Relaxed crystal structures

BaAl2Ge2 (I4/mmm), relaxed in PBEsol:
{"group": "I4/mmm", "cell": {"a": 4.259, "c": 12.38}, "sites": [["Ba", "2a", 0, 0, 0], ["Al", "4d", 0, 0.5, 0.25], ["Ge", "4e", 0, 0, 0.37]]}

LiGa2Ge2 (P3m1), relaxed in r2SCAN:
{"group": "P3m1", "cell": {"a": 4.09, "c": 6.743}, "sites": [["Li", "1a", 0, 0, 0.18], ["Ga", "1b", "1/3", "2/3", -0.0166], ["Ga", "1c", "2/3", "1/3", 0.4973], ["Ge", "1b", "1/3", "2/3", 0.3685], ["Ge", "1c", "2/3", "1/3", 0.8639]]}

LiGa2Ge2 (I-42d), relaxed in r2SCAN:
{"group": "I-42d", "cell": {"a": 5.831, "c": 11.634}, "sites": [["Li", "4a", 0, 0, 0], ["Ga", "8c", 0, 0, 0.2457], ["Ge", "8d", 0.2692, 0.25, 0.125]]}

SrPt2Ge2 (P21/c), relaxed in r2SCAN:
{"group": "P2_1/c", "cell": {"a": 9.837, "b": 4.504, "c": 8.911, "beta": 91.31}, "sites": [["Sr", "4e", 0.2454, 0.2399, 0.1298], ["Pt", "4e", 0.123, 0.7353, 0.379], ["Pt", "4e", 0.4994, 0.6745, 0.1406], ["Ge", "4e", 0.0008, 0.2339, 0.374], ["Ge", "4e", 0.3846, 0.6889, 0.3909]]}
